Relaxed point defects in MgCuInTe3 (C222)

Each is one defect in a periodic cell, named by the atoms that it adds and removes. Nearby atoms may have rearranged, and its site needn't be the most stable one. Unless it was free, the lattice is the bulk crystal's, which may come from another functional.

One Te vacancy (Cu8In8Mg8Te23, charge +2), relaxed in r2SCAN+rVV10:
47
Lattice="3.1369 9.4523 6.2703 3.1369 -9.4523 6.2703 12.5475 0 0" pbc="T T T"
Te 1.67 1.637 1.418
Te 4.629 -1.624 1.462
Te 10.937 -1.635 1.487
Te 7.984 1.66 1.484
In 12.111 2.797 2.748
In 6.249 -3.19 3.133
Mg 3.11 -0.034 3.127
In 12.539 -3.221 3.165
Mg 9.368 -0.061 3.161
In 6.332 3.187 3.151
Te 4.551 1.702 4.731
Te 7.908 -1.69 4.825
Te 14.222 -1.675 4.798
Te 4.71 -4.739 4.889
Te 10.976 -4.717 4.936
Te 10.827 1.628 4.863
Te 7.856 4.721 4.92
Cu 6.248 -6.276 6.192
Cu 3.173 -3.213 6.208
Mg 6.222 0.043 6.186
Cu 12.559 -6.218 6.29
Cu 9.391 -3.216 6.291
Mg 12.558 -0.054 6.265
Cu 9.35 3.186 6.294
Cu 6.348 6.249 6.284
Mg 9.478 9.441 6.271
Cu 3.502 2.865 6.695
Cu 12.168 6.585 6.715
Te 7.865 -4.836 7.575
Te 14.09 -4.625 7.6
Te 10.857 -1.66 7.747
Te 4.566 -1.64 7.703
Te 7.906 1.617 7.732
Te 10.933 4.663 7.674
Te 4.747 4.786 7.653
Te 14.143 1.658 7.753
In 6.693 -2.812 8.992
In 12.511 -3.162 9.446
Mg 9.461 0.054 9.404
Mg 15.693 0.061 9.407
In 6.295 3.197 9.39
In 12.549 3.22 9.461
Te 14.269 -1.667 11.039
Te 8.019 -1.664 11.092
Te 10.918 1.639 11.102
Te 17.152 1.705 11.062
Mg 6.256 -0.007 12.444

One Te vacancy (Cu8In8Mg8Te23, charge -2), relaxed in r2SCAN+rVV10:
47
Lattice="3.1369 9.4523 6.2703 3.1369 -9.4523 6.2703 12.5475 0 0" pbc="T T T"
Te 10.941 -1.665 1.356
Te 4.606 -1.635 1.428
Te 7.935 1.64 1.401
Te 1.549 1.886 1.635
Mg 3.05 0.077 3.005
In 6.25 3.25 3.002
In 6.22 -3.197 3.129
In 12.555 -3.197 3.099
Mg 9.44 -0.016 3.055
In 12.776 3.792 3.828
Te 7.956 -1.667 4.717
Te 14.252 -1.661 4.732
Te 4.662 1.607 4.703
Te 10.847 1.576 4.735
Te 7.842 4.708 4.839
Te 4.695 -4.745 4.919
Te 11.005 -4.716 4.88
Cu 6.314 6.315 6.145
Cu 12.583 -6.238 6.241
Cu 9.397 -3.202 6.232
Mg 12.5 -0.037 6.162
Cu 9.363 3.102 6.165
Mg 3.298 -9.313 6.298
Cu 6.289 -6.255 6.336
Cu 15.653 -3.202 6.297
Mg 6.239 -0.098 6.269
Cu 12.188 6.518 6.538
Cu 3.523 2.853 6.588
Te 7.807 -4.631 7.64
Te 10.885 4.665 7.588
Te 4.777 4.773 7.593
Te 14.179 -4.818 7.651
Te 10.881 -1.659 7.71
Te 7.903 1.627 7.707
Te 14.164 1.635 7.695
Te 4.695 -1.779 7.775
In 12.557 -3.285 9.266
Mg 15.775 -0.045 9.273
Mg 9.4 -0.017 9.39
In 6.29 3.18 9.402
In 12.544 3.23 9.394
In 5.961 -3.661 9.942
Te 14.199 -1.657 10.941
Te 7.935 -1.584 11.048
Te 17.154 1.63 11.027
Te 10.865 1.683 11.034
Mg 12.546 -0.004 12.456

One Te vacancy (Cu8In8Mg8Te23, charge -1, atomic moments summing to 0.6 μB), relaxed in r2SCAN+rVV10:
47
Lattice="3.1369 9.4523 6.2703 3.1369 -9.4523 6.2703 12.5475 0 0" pbc="T T T"
Te 4.585 -1.644 1.419
Te 7.935 1.638 1.444
Te 10.918 -1.638 1.451
Te 1.599 1.771 1.508
Mg 3.064 0.041 3.036
In 6.254 3.242 3.045
In 12.534 -3.215 3.144
In 6.245 -3.143 3.135
Mg 9.504 0.093 3.141
In 12.935 3.707 3.446
Te 7.992 -1.626 4.746
Te 4.641 1.614 4.72
Te 11 1.769 4.726
Te 14.221 -1.652 4.753
Te 4.72 -4.716 4.91
Te 10.972 -4.742 4.917
Te 7.843 4.719 4.859
Mg 12.504 0.006 6.186
Cu 9.395 3.138 6.189
Cu 6.273 6.296 6.159
Mg 3.223 -9.412 6.251
Cu 6.296 -6.261 6.282
Cu 12.563 -6.271 6.254
Cu 9.393 -3.192 6.26
Cu 15.653 -3.202 6.267
Mg 6.269 -0.062 6.269
Cu 3.525 2.843 6.621
Cu 12.171 6.569 6.625
Te 14.158 -4.785 7.628
Te 7.795 -4.671 7.634
Te 10.904 4.679 7.642
Te 4.76 4.767 7.631
Te 4.656 -1.737 7.738
Te 10.876 -1.646 7.717
Te 7.938 1.633 7.713
Te 14.165 1.642 7.729
In 12.558 -3.252 9.304
Mg 15.759 -0.022 9.311
Mg 9.33 -0.088 9.416
In 6.317 3.19 9.405
In 12.522 3.193 9.429
In 5.875 -3.647 9.674
Te 7.807 -1.747 10.999
Te 14.227 -1.663 10.976
Te 10.843 1.614 11.037
Te 17.167 1.648 11.032
Mg 12.557 -0.013 12.489

One Mg vacancy (Cu8In8Mg7Te24, charge -2), relaxed in r2SCAN+rVV10:
47
Lattice="3.1369 9.4523 6.2703 3.1369 -9.4523 6.2703 12.5475 0 0" pbc="T T T"
Mg 6.204 -0.072 0.074
Mg 0.07 0.066 0.075
Te 10.907 -1.659 1.474
Te 7.912 1.658 1.474
Te 4.469 -1.529 1.599
Te 1.797 1.538 1.598
In 6.179 -3.113 3.062
Mg 9.412 -0.002 3.13
In 12.626 3.122 3.05
In 12.643 -3.113 3.204
In 6.198 3.125 3.217
Te 14.354 -1.53 4.669
Te 4.478 1.536 4.662
Te 7.916 -1.657 4.789
Te 10.91 1.654 4.788
Te 4.714 -4.718 4.907
Te 10.993 -4.713 4.885
Te 7.83 4.727 4.908
Te 14.118 4.713 4.891
Cu 15.617 -3.154 6.201
Mg 12.618 -0.074 6.194
Mg 6.204 0.069 6.19
Cu 3.223 3.165 6.199
Cu 6.192 -6.286 6.333
Cu 12.544 -6.244 6.275
Cu 9.401 -3.21 6.265
Cu 9.42 3.206 6.257
Cu 12.556 6.243 6.268
Cu 6.346 6.296 6.337
Te 7.841 -4.738 7.647
Te 14.132 -4.725 7.631
Te 4.697 4.736 7.632
Te 4.601 -1.656 7.723
Te 10.892 -1.654 7.734
Te 7.926 1.65 7.729
Te 14.214 1.669 7.715
Te 10.966 4.739 7.652
In 6.274 -3.184 9.405
In 12.55 -3.219 9.403
Mg 9.412 0.003 9.413
Mg 15.682 0.007 9.394
In 6.276 3.223 9.404
In 12.549 3.19 9.404
Te 7.948 -1.659 11.086
Te 14.203 -1.65 11.073
Te 17.173 1.649 11.075
Te 10.881 1.666 11.087

One Mg vacancy (Cu8In8Mg7Te24, charge -1, atomic moments summing to 0.8 μB), relaxed in r2SCAN+rVV10:
47
Lattice="3.1369 9.4523 6.2703 3.1369 -9.4523 6.2703 12.5475 0 0" pbc="T T T"
Mg 6.194 -0.041 0.088
Mg 0.079 0.072 0.068
Te 10.906 -1.655 1.467
Te 7.911 1.674 1.49
Te 4.458 -1.547 1.612
Te 1.81 1.522 1.614
In 12.64 3.133 3.045
In 6.184 -3.114 3.088
Mg 9.41 0 3.132
In 12.637 -3.114 3.18
In 6.186 3.14 3.225
Te 14.368 -1.548 4.65
Te 4.467 1.523 4.644
Te 7.915 -1.654 4.797
Te 10.914 1.666 4.777
Te 4.712 -4.736 4.917
Te 10.997 -4.711 4.887
Te 7.838 4.732 4.912
Te 14.125 4.714 4.894
Cu 15.61 -3.161 6.193
Mg 12.629 -0.049 6.18
Mg 6.193 0.073 6.196
Cu 3.223 3.149 6.195
Cu 6.191 -6.301 6.34
Cu 12.539 -6.248 6.273
Cu 9.4 -3.21 6.263
Cu 9.425 3.202 6.258
Cu 12.557 6.241 6.273
Cu 6.348 6.291 6.346
Te 7.835 -4.736 7.646
Te 14.125 -4.726 7.629
Te 4.7 4.715 7.621
Te 10.961 4.74 7.65
Te 4.587 -1.656 7.726
Te 10.907 -1.653 7.709
Te 7.93 1.648 7.723
Te 14.224 1.666 7.718
In 6.273 -3.165 9.403
In 12.551 -3.196 9.404
Mg 9.421 -0.001 9.396
Mg 15.675 0.001 9.41
In 6.277 3.206 9.403
In 12.551 3.196 9.403
Te 7.959 -1.658 11.08
Te 14.19 -1.65 11.1
Te 17.169 1.648 11.08
Te 10.873 1.668 11.082

One In vacancy (Cu8In7Mg8Te24, charge -3), relaxed in r2SCAN+rVV10:
47
Lattice="3.1369 9.4523 6.2703 3.1369 -9.4523 6.2703 12.5475 0 0" pbc="T T T"
Mg 0.106 0.069 0.083
Te 4.595 -1.646 1.481
Te 10.869 -1.623 1.464
Te 7.948 1.652 1.467
Te 1.537 1.79 1.57
Mg 3.031 0.102 3.033
In 6.276 -3.211 3.135
In 12.547 -3.143 3.129
In 6.276 3.195 3.135
Mg 9.524 0.109 3.231
Te 11.019 1.795 4.693
Te 7.959 -1.641 4.782
Te 14.229 -1.628 4.797
Te 4.604 1.644 4.797
Te 13.966 4.556 4.766
Te 4.703 -4.715 4.932
Te 10.998 -4.728 4.896
Te 7.861 4.735 4.888
Mg 12.449 0.069 6.176
Cu 9.46 3.147 6.203
Cu 15.624 3.273 6.212
Cu 12.654 6.198 6.208
Cu 6.232 -6.307 6.333
Cu 12.611 -6.172 6.317
Cu 15.58 -3.259 6.326
Cu 9.418 -3.203 6.282
Mg 6.273 -0.011 6.284
Cu 6.266 6.247 6.253
Te 4.687 4.722 7.639
Te 10.985 4.737 7.609
Te 7.826 -4.719 7.652
Te 4.62 -1.686 7.745
Te 14.227 1.631 7.722
Te 7.941 1.68 7.746
Te 14.266 -4.895 7.772
Te 10.907 -1.65 7.751
In 12.648 -3.306 9.274
Mg 9.412 -0.011 9.402
Mg 15.686 -0.034 9.402
In 6.26 3.198 9.437
In 12.567 3.195 9.371
In 6.172 -3.308 9.529
Te 7.917 -1.653 11.051
Te 14.203 -1.688 11.058
Te 17.145 1.631 11.08
Te 10.886 1.674 11.062
Mg 12.556 -0.013 12.527

One In vacancy (Cu8In7Mg8Te24, charge -2, atomic moments summing to 0.7 μB), relaxed in r2SCAN+rVV10:
47
Lattice="3.1369 9.4523 6.2703 3.1369 -9.4523 6.2703 12.5475 0 0" pbc="T T T"
Mg 0.094 0.075 0.089
Te 4.589 -1.644 1.478
Te 10.873 -1.639 1.459
Te 7.951 1.664 1.459
Te 1.551 1.795 1.59
In 6.275 -3.189 3.133
In 12.547 -3.156 3.131
Mg 3.043 0.094 3.063
In 6.276 3.202 3.132
Mg 9.511 0.097 3.206
Te 11.009 1.797 4.669
Te 7.96 -1.643 4.784
Te 14.222 -1.641 4.801
Te 4.602 1.661 4.804
Te 13.956 4.535 4.752
Te 4.702 -4.722 4.928
Te 10.995 -4.731 4.904
Te 7.873 4.748 4.867
Mg 12.457 0.076 6.174
Cu 9.454 3.16 6.195
Cu 15.611 3.278 6.215
Cu 12.653 6.186 6.213
Cu 6.237 -6.289 6.341
Cu 12.623 -6.17 6.316
Cu 15.579 -3.268 6.322
Cu 9.412 -3.208 6.279
Mg 6.264 -0.012 6.279
Cu 6.275 6.24 6.255
Te 4.689 4.719 7.633
Te 10.983 4.728 7.609
Te 7.817 -4.701 7.67
Te 4.609 -1.693 7.747
Te 10.905 -1.651 7.736
Te 14.211 1.64 7.732
Te 7.959 1.666 7.727
Te 14.279 -4.918 7.783
In 12.66 -3.286 9.255
Mg 9.413 -0.023 9.403
Mg 15.686 -0.023 9.402
In 6.27 3.194 9.415
In 12.557 3.194 9.393
In 6.163 -3.283 9.547
Te 7.921 -1.654 11.069
Te 14.213 -1.696 11.055
Te 17.159 1.641 11.073
Te 10.867 1.665 11.083
Mg 12.565 -0.013 12.53

One interstitial Te atom (Cu8In8Mg8Te25, charge -2), loosely relaxed in r2SCAN+rVV10:
49
Lattice="3.1369 9.4523 6.2703 3.1369 -9.4523 6.2703 12.5475 0 0" pbc="T T T"
Te 4.68 -1.56 1.423
Te 7.996 1.607 1.367
Te 10.928 -1.723 1.531
Te 1.462 1.635 1.614
In 6.355 3.238 2.976
In 6.222 -3.252 3.069
Mg 3.135 0.011 3.131
Mg 9.409 -0.028 3.131
In 12.596 -3.253 3.191
In 12.461 3.237 3.288
Te 4.809 1.63 4.648
Te 7.892 -1.725 4.728
Te 10.959 -4.884 4.811
Te 14.139 -1.562 4.839
Te 4.551 -4.617 4.911
Te 10.829 1.597 4.893
Te 7.847 4.749 4.851
Te 14.287 4.731 4.853
Te 11.351 7.449 5.061
Te 7.404 -7.534 5.197
Cu 3.55 3.377 6.02
Cu 9.222 -3.496 6.051
Cu 6.373 6.37 6.21
Cu 12.615 -6.23 6.26
Cu 15.587 -3.081 6.32
Mg 6.339 -0.005 6.276
Cu 9.346 3.211 6.267
Cu 5.87 -6.081 6.512
Mg 12.537 0.024 6.53
Cu 12.747 5.943 6.492
Te 14.557 1.934 7.338
Te 10.604 -1.982 7.49
Te 4.865 4.836 7.625
Te 7.675 -4.716 7.681
Te 14.108 -4.696 7.685
Te 4.549 -1.529 7.736
Te 10.997 4.567 7.716
Te 8.004 1.61 7.807
In 6.267 -3.008 9.4
In 12.545 -3.048 9.408
Mg 15.411 0.031 9.355
Te 12.571 0.056 9.413
In 12.545 2.893 9.399
In 6.277 3.152 9.405
Mg 9.696 0.029 9.457
Te 17.095 1.611 11.001
Te 7.995 -1.54 11.063
Mg 12.565 0.022 12.285
Mg 18.763 -0.008 12.526

One interstitial Te atom (Cu8In8Mg8Te25, charge -3, atomic moments summing to 0.6 μB), loosely relaxed in r2SCAN+rVV10:
49
Lattice="3.1369 9.4523 6.2703 3.1369 -9.4523 6.2703 12.5475 0 0" pbc="T T T"
Te 4.654 -1.555 1.393
Te 8.007 1.609 1.381
Te 10.978 -1.741 1.587
Te 1.463 1.633 1.617
In 6.197 -3.258 3.016
In 6.374 3.24 2.99
Mg 3.133 0.006 3.13
Mg 9.412 -0.045 3.132
In 12.625 -3.261 3.246
In 12.441 3.246 3.275
Te 4.805 1.627 4.644
Te 7.847 -1.742 4.678
Te 10.952 -4.895 4.816
Te 7.84 4.763 4.849
Te 4.562 -4.623 4.896
Te 14.164 -1.556 4.868
Te 10.819 1.604 4.882
Te 14.276 4.723 4.86
Te 7.376 -7.59 5.215
Te 11.472 7.574 5.172
Cu 9.194 -3.504 6.016
Cu 3.546 3.372 6.022
Cu 6.347 6.36 6.199
Cu 12.622 -6.222 6.276
Cu 15.617 -3.094 6.324
Mg 6.351 -0.009 6.263
Cu 9.336 3.222 6.257
Mg 15.61 9.443 6.27
Cu 5.874 -6.083 6.51
Mg 12.509 0.024 6.523
Cu 12.773 5.939 6.53
Te 14.583 1.875 7.319
Te 10.488 -1.859 7.375
Te 4.855 4.834 7.634
Te 7.687 -4.728 7.679
Te 14.117 -4.68 7.685
Te 4.568 -1.531 7.738
Te 11.006 4.556 7.715
Te 7.999 1.614 7.804
In 6.267 -3.029 9.401
In 12.547 -2.94 9.408
Mg 9.685 0.016 9.434
Te 12.569 -0.001 9.412
Mg 15.421 0.015 9.377
In 12.547 2.842 9.401
In 6.275 3.149 9.402
Te 17.097 1.618 11.003
Te 7.975 -1.535 11.059
Mg 12.593 0.021 12.29

One interstitial In atom (Cu8In9Mg8Te24, charge +1), relaxed in r2SCAN+rVV10:
49
Lattice="3.1369 9.4523 6.2703 3.1369 -9.4523 6.2703 12.5475 0 0" pbc="T T T"
Mg 6.234 -0.004 0.023
Te 10.88 -1.655 1.439
Te 1.643 1.671 1.447
Te 7.951 1.651 1.424
Te 4.57 -1.675 1.47
In 12.5 -3.163 3.149
In 6.297 -3.147 3.106
Mg 3.062 -0.032 3.088
Mg 9.447 0.036 3.088
In 6.333 3.228 3.06
In 12.541 3.187 3.129
Te 4.642 1.635 4.643
Te 8.048 -1.688 4.738
Te 14.221 -1.683 4.807
Te 10.887 1.658 4.79
Te 10.995 -4.734 4.912
Te 7.842 4.702 4.899
Te 14.094 4.727 4.898
Te 4.821 -4.625 5.006
Mg 6.363 -0.11 6.167
Mg 12.504 -0.055 6.228
Cu 9.442 3.214 6.246
Cu 15.635 3.204 6.227
Cu 6.287 6.243 6.227
Cu 6.304 -6.258 6.309
Cu 12.559 -6.223 6.295
Cu 9.447 -3.223 6.277
Cu 15.678 -3.201 6.304
Cu 12.557 6.218 6.298
Te 7.859 -4.715 7.619
Te 10.963 4.726 7.639
Te 14.116 -4.717 7.651
Te 7.983 1.689 7.723
Te 4.724 4.777 7.666
Te 4.612 -1.71 7.786
Te 10.867 -1.667 7.751
In 4.631 1.623 7.772
Te 14.066 1.645 7.781
In 6.301 -3.239 9.422
In 12.523 -3.209 9.403
Mg 9.405 -0.005 9.4
Mg 15.565 -0.094 9.524
In 12.466 3.245 9.474
In 6.43 3.324 9.547
Te 7.945 -1.667 11.06
Te 14.149 -1.729 11.149
Te 10.847 1.643 11.09
Te 17.152 1.695 11.109
Mg 6.282 -0.009 12.52

Te in place of one Cu atom (Cu7In8Mg8Te25, charge +1), loosely relaxed in r2SCAN+rVV10:
48
Lattice="3.1369 9.4523 6.2703 3.1369 -9.4523 6.2703 12.5475 0 0" pbc="T T T"
Te 8.033 1.63 1.344
Te 4.613 -1.685 1.441
Te 10.913 -1.663 1.439
Te 1.672 1.631 1.5
In 6.387 3.102 3.049
In 6.286 -3.192 3.115
Mg 3.245 0.025 3.137
Mg 9.421 -0.012 3.083
In 12.48 3.124 3.051
In 12.575 -3.119 3.162
Te 8.011 -1.709 4.746
Te 4.746 1.659 4.711
Te 13.85 5.009 4.678
Te 14.271 -1.597 4.802
Te 10.861 1.658 4.778
Te 7.908 4.673 4.828
Te 4.716 -4.695 4.907
Te 11.047 -4.734 4.89
Mg 6.338 -0.019 6.146
Cu 6.412 6.28 6.095
Cu 12.629 -6.233 6.209
Cu 9.427 -3.274 6.224
Cu 3.148 -3.172 6.248
Mg 12.435 -0.113 6.171
Mg 9.357 -9.407 6.262
Cu 6.185 -6.206 6.34
Cu 9.423 3.198 6.27
Cu 12.395 6.374 6.352
Te 15.023 3.547 6.926
Te 7.905 -4.8 7.598
Te 14.14 -4.703 7.581
Te 10.974 4.7 7.636
Te 4.685 -1.67 7.67
Te 10.829 -1.729 7.726
Te 7.993 1.605 7.687
Te 4.945 4.892 7.733
Te 13.816 1.227 8.177
In 6.406 -3.197 9.291
In 12.569 -3.199 9.363
Mg 9.449 -0.014 9.392
In 6.431 3.11 9.42
Mg 15.853 -0.15 9.484
In 12.407 3.252 9.568
Te 7.954 -1.67 11.039
Te 17.222 1.661 11.033
Te 14.136 -1.619 11.073
Te 10.74 1.671 11.16
Mg 6.311 -0.008 12.53

Te in place of one Mg atom (Cu8In8Mg7Te25, charge +2), loosely relaxed in r2SCAN+rVV10:
48
Lattice="3.1369 9.4523 6.2703 3.1369 -9.4523 6.2703 12.5475 0 0" pbc="T T T"
Te 10.71 -1.852 1.516
Te 4.611 -1.652 1.474
Te 7.919 1.674 1.471
Te 1.83 1.862 1.505
In 6.291 -3.17 3.129
Mg 3.163 -0.012 3.148
Mg 9.385 0.058 3.147
In 12.608 -3.229 3.184
In 6.267 3.184 3.16
In 12.49 3.243 3.161
Te 7.991 -1.676 4.781
Te 14.211 -1.629 4.807
Te 10.901 1.644 4.805
Te 4.609 1.655 4.808
Te 4.709 -4.67 4.905
Te 10.969 -4.723 4.901
Te 7.87 4.696 4.906
Te 14.133 4.702 4.909
Cu 6.356 -6.159 6.18
Mg 6.299 -0.016 6.232
Cu 12.462 6.151 6.197
Cu 3.141 -3.167 6.271
Cu 9.413 -3.225 6.269
Mg 12.533 -0.014 6.311
Cu 3.143 3.193 6.268
Cu 9.414 3.168 6.269
Cu 6.354 6.157 6.34
Te 3.147 9.371 6.285
Mg 9.416 9.445 6.274
Cu 12.495 -6.162 6.355
Te 14.12 -4.667 7.648
Te 4.691 4.702 7.639
Te 10.953 4.696 7.642
Te 7.86 -4.714 7.652
Te 4.613 -1.622 7.732
Te 7.925 1.649 7.735
Te 14.221 1.662 7.732
Te 10.832 -1.669 7.755
In 6.205 -3.226 9.359
In 12.524 -3.168 9.413
Mg 15.659 -0.012 9.394
Mg 9.436 0.061 9.394
In 6.338 3.243 9.386
In 12.563 3.186 9.384
Te 8.111 -1.856 11.013
Te 17.012 1.845 11.04
Te 14.211 -1.655 11.066
Te 10.915 1.666 11.065

Te in place of one Mg atom (Cu8In8Mg7Te25, charge +1, atomic moments summing to 0.6 μB), loosely relaxed in r2SCAN+rVV10:
48
Lattice="3.1369 9.4523 6.2703 3.1369 -9.4523 6.2703 12.5475 0 0" pbc="T T T"
Te 0.386 -0.413 0.439
Te 4.575 -1.634 1.433
Te 7.909 1.677 1.47
Te 1.852 1.97 1.527
Te 10.628 -1.873 1.556
In 6.253 -3.151 3.095
Mg 3.128 0.041 3.104
In 6.248 3.197 3.146
In 12.478 3.272 3.148
In 12.53 -3.235 3.17
Mg 9.364 0.056 3.154
Te 7.958 -1.682 4.783
Te 14.196 -1.628 4.753
Te 4.612 1.65 4.806
Te 10.914 1.636 4.791
Te 10.979 -4.76 4.938
Te 4.683 -4.652 4.865
Te 7.896 4.668 4.888
Te 14.118 4.718 4.911
Cu 6.363 -6.082 6.135
Cu 15.659 -3.159 6.242
Mg 6.284 -0.021 6.249
Cu 12.419 6.14 6.173
Cu 12.556 -6.238 6.307
Cu 9.439 -3.193 6.261
Mg 12.58 0.003 6.297
Cu 9.416 3.13 6.264
Cu 3.153 3.207 6.261
Cu 6.355 6.138 6.284
Te 7.866 -4.672 7.643
Te 14.093 -4.657 7.632
Te 4.686 4.732 7.636
Te 10.921 4.688 7.637
Te 4.555 -1.607 7.723
Te 10.861 -1.627 7.736
Te 7.883 1.671 7.739
Te 14.238 1.684 7.752
In 6.159 -3.214 9.328
In 12.517 -3.155 9.407
Mg 9.417 0.086 9.366
In 6.242 3.208 9.429
In 12.556 3.209 9.39
Mg 15.714 0.061 9.458
Te 8.132 -1.891 10.898
Te 14.2 -1.633 11.051
Te 10.89 1.686 11.057
Te 17.171 1.702 11.157
Mg 12.54 0.01 12.532

Te in place of one In atom (Cu8In7Mg8Te25, charge +1), relaxed in r2SCAN+rVV10:
48
Lattice="3.1369 9.4523 6.2703 3.1369 -9.4523 6.2703 12.5475 0 0" pbc="T T T"
Te 1.821 1.602 1.288
Te 4.61 -1.657 1.449
Te 10.888 -1.639 1.48
Te 7.944 1.669 1.462
In 6.27 -3.162 3.13
In 12.549 -3.186 3.134
Mg 3.172 -0.009 3.129
Mg 9.373 -0.012 3.131
Te 12.545 3.087 3.135
In 6.277 3.191 3.136
Te 7.933 -1.659 4.808
Te 14.212 -1.639 4.785
Te 4.603 1.668 4.8
Te 4.715 -4.715 4.879
Te 10.965 -4.697 4.9
Te 7.841 4.715 4.91
Te 10.731 1.592 4.971
Te 14.188 4.781 5.017
Cu 6.351 -6.213 6.165
Cu 12.517 -6.232 6.234
Cu 3.142 -3.196 6.227
Cu 9.4 -3.192 6.276
Mg 6.256 -0.009 6.268
Mg 12.564 -0.027 6.321
Cu 3.171 3.22 6.305
Cu 6.288 6.251 6.254
Cu 12.549 6.259 6.308
Mg 9.431 9.442 6.264
Cu 9.353 3.233 6.367
Te 14.047 -4.669 7.516
Te 7.854 -4.731 7.628
Te 4.723 4.755 7.639
Te 4.59 -1.676 7.737
Te 14.23 1.665 7.741
Te 10.973 4.74 7.659
Te 10.88 -1.681 7.757
Te 7.907 1.639 7.771
In 6.285 -3.194 9.376
In 12.539 -3.196 9.432
Mg 9.406 -0.015 9.406
Mg 15.686 -0.007 9.401
In 6.258 3.202 9.413
In 12.568 3.205 9.393
Te 10.918 1.638 11.028
Te 7.937 -1.683 11.058
Te 14.236 -1.677 11.067
Te 17.14 1.664 11.063
Mg 6.26 -0.021 12.488

Cu in place of one Te atom (Cu9In8Mg8Te23, charge -1), relaxed in r2SCAN+rVV10:
48
Lattice="3.1369 9.4523 6.2703 3.1369 -9.4523 6.2703 12.5475 0 0" pbc="T T T"
Mg 0.042 0.079 0.061
Te 10.884 -1.824 1.299
Te 7.953 1.588 1.391
Te 4.62 -1.588 1.472
Te 1.515 1.836 1.648
Mg 9.35 -0.192 3.001
In 6.202 -3.239 3.11
Mg 3.059 0.085 3.098
In 6.321 3.139 3.062
In 12.549 -3.191 3.16
In 12.426 3.569 3.551
In 3.17 5.477 4.089
Te 10.715 1.495 4.663
Te 7.895 -1.745 4.77
Te 14.244 -1.65 4.818
Te 4.708 1.577 4.794
Te 10.935 -4.727 4.908
Te 7.826 4.726 4.866
Te 4.705 -4.737 4.964
Cu 13.842 4.28 5.523
Cu 3.484 3.429 6.087
Cu 12.536 -6.271 6.211
Mg 12.507 0.068 6.159
Cu 9.342 3.085 6.161
Cu 6.324 6.339 6.235
Cu 12.342 6.251 6.162
Cu 9.353 -3.225 6.331
Cu 6.284 -6.235 6.407
Cu 15.719 -3.156 6.391
Mg 6.199 -0.219 6.406
Te 14.204 1.975 7.423
Te 10.88 4.671 7.517
Te 14.079 -4.765 7.604
Te 10.868 -1.599 7.7
Te 7.879 1.612 7.716
Te 4.855 4.804 7.727
Te 7.787 -4.683 7.826
Te 4.751 -1.918 8.016
Mg 15.735 0.042 9.116
In 12.496 -3.222 9.298
In 12.509 3.247 9.349
Mg 9.356 -0.021 9.408
In 6.322 3.147 9.473
Te 14.196 -1.597 10.877
Te 17.104 1.605 11.004
Te 10.837 1.707 11.039
Te 7.906 -1.619 11.102
Mg 12.528 -0.001 12.439

Cu in place of one Te atom (Cu9In8Mg8Te23, charge -3), relaxed in r2SCAN+rVV10:
48
Lattice="3.1369 9.4523 6.2703 3.1369 -9.4523 6.2703 12.5475 0 0" pbc="T T T"
Te 4.549 -1.879 1.406
Te 10.96 -1.604 1.442
Te 7.87 1.624 1.439
Te 1.627 1.756 1.651
In 12.664 -3.402 2.95
Mg 3.1 -0.115 3.007
Mg 9.444 0.043 3.077
In 6.225 3.238 3.082
In 6.258 -3.267 3.232
In 12.98 3.478 3.819
Te 14.258 -1.831 4.715
Te 4.593 1.54 4.662
Te 7.982 -1.62 4.751
Te 10.891 1.615 4.788
Te 11.07 -4.737 4.909
Te 7.862 4.699 4.862
Te 4.899 -4.82 5.071
Cu 14.503 4.919 5.267
Cu 6.115 6.224 5.991
Mg 12.499 -0.167 6.116
Cu 15.358 2.721 6.086
Cu 9.411 -3.231 6.232
Mg 3.236 -9.312 6.256
Cu 3.211 -3.309 6.311
Mg 6.352 0.086 6.288
Cu 9.399 3.131 6.27
Mg 9.4 9.297 6.272
Cu 12.627 -6.265 6.359
Cu 6.433 -6.358 6.458
Cu 12.483 6.344 6.455
Te 4.034 4.804 6.82
Te 4.613 -1.541 7.628
Te 11.013 4.663 7.649
Te 7.816 -4.604 7.715
Te 10.859 -1.676 7.729
Te 14.287 -4.855 7.799
Te 14.069 1.411 7.802
Te 7.755 1.887 7.807
Mg 9.394 0.216 9.231
In 12.587 -3.264 9.311
Mg 15.821 -0.004 9.448
In 5.909 3.851 9.368
In 12.603 3.168 9.456
In 5.998 -3.133 9.649
Te 8.037 -1.388 10.94
Te 14.275 -1.735 11.029
Te 10.941 1.609 11.097
Te 17.191 1.692 11.076

Cu in place of one Mg atom (Cu9In8Mg7Te24, charge -1), relaxed in r2SCAN+rVV10:
48
Lattice="3.1369 9.4523 6.2703 3.1369 -9.4523 6.2703 12.5475 0 0" pbc="T T T"
Mg 0.045 0.017 0.044
Mg 6.222 -0.028 0.055
Te 10.887 -1.663 1.47
Te 7.924 1.666 1.475
Te 4.496 -1.563 1.567
Te 1.765 1.555 1.561
In 6.206 -3.144 3.109
Cu 3.141 0.004 3.128
Mg 9.409 0.001 3.133
In 12.599 3.149 3.081
In 12.61 -3.142 3.158
In 6.222 3.149 3.187
Te 14.32 -1.556 4.695
Te 4.507 1.555 4.701
Te 7.93 -1.663 4.797
Te 10.894 1.664 4.79
Te 4.71 -4.74 4.916
Te 10.997 -4.71 4.888
Te 7.826 4.736 4.913
Te 14.112 4.718 4.894
Cu 3.105 -3.168 6.209
Mg 6.221 0.016 6.222
Mg 12.593 -0.029 6.214
Cu 3.168 3.167 6.21
Cu 6.241 -6.282 6.324
Cu 12.546 -6.237 6.272
Cu 9.409 -3.214 6.27
Cu 9.41 3.214 6.261
Cu 12.545 6.239 6.268
Cu 6.296 6.281 6.324
Te 7.843 -4.734 7.646
Te 14.129 -4.715 7.625
Te 4.694 4.712 7.624
Te 10.958 4.739 7.65
Te 4.589 -1.658 7.74
Te 10.899 -1.657 7.723
Te 7.92 1.652 7.718
Te 14.214 1.662 7.733
In 6.271 -3.19 9.403
In 12.547 -3.211 9.405
Mg 9.414 0.004 9.39
Mg 15.677 0.003 9.418
In 6.275 3.204 9.404
In 12.549 3.201 9.404
Te 7.951 -1.658 11.067
Te 14.193 -1.656 11.087
Te 10.879 1.663 11.071
Te 17.173 1.652 11.086
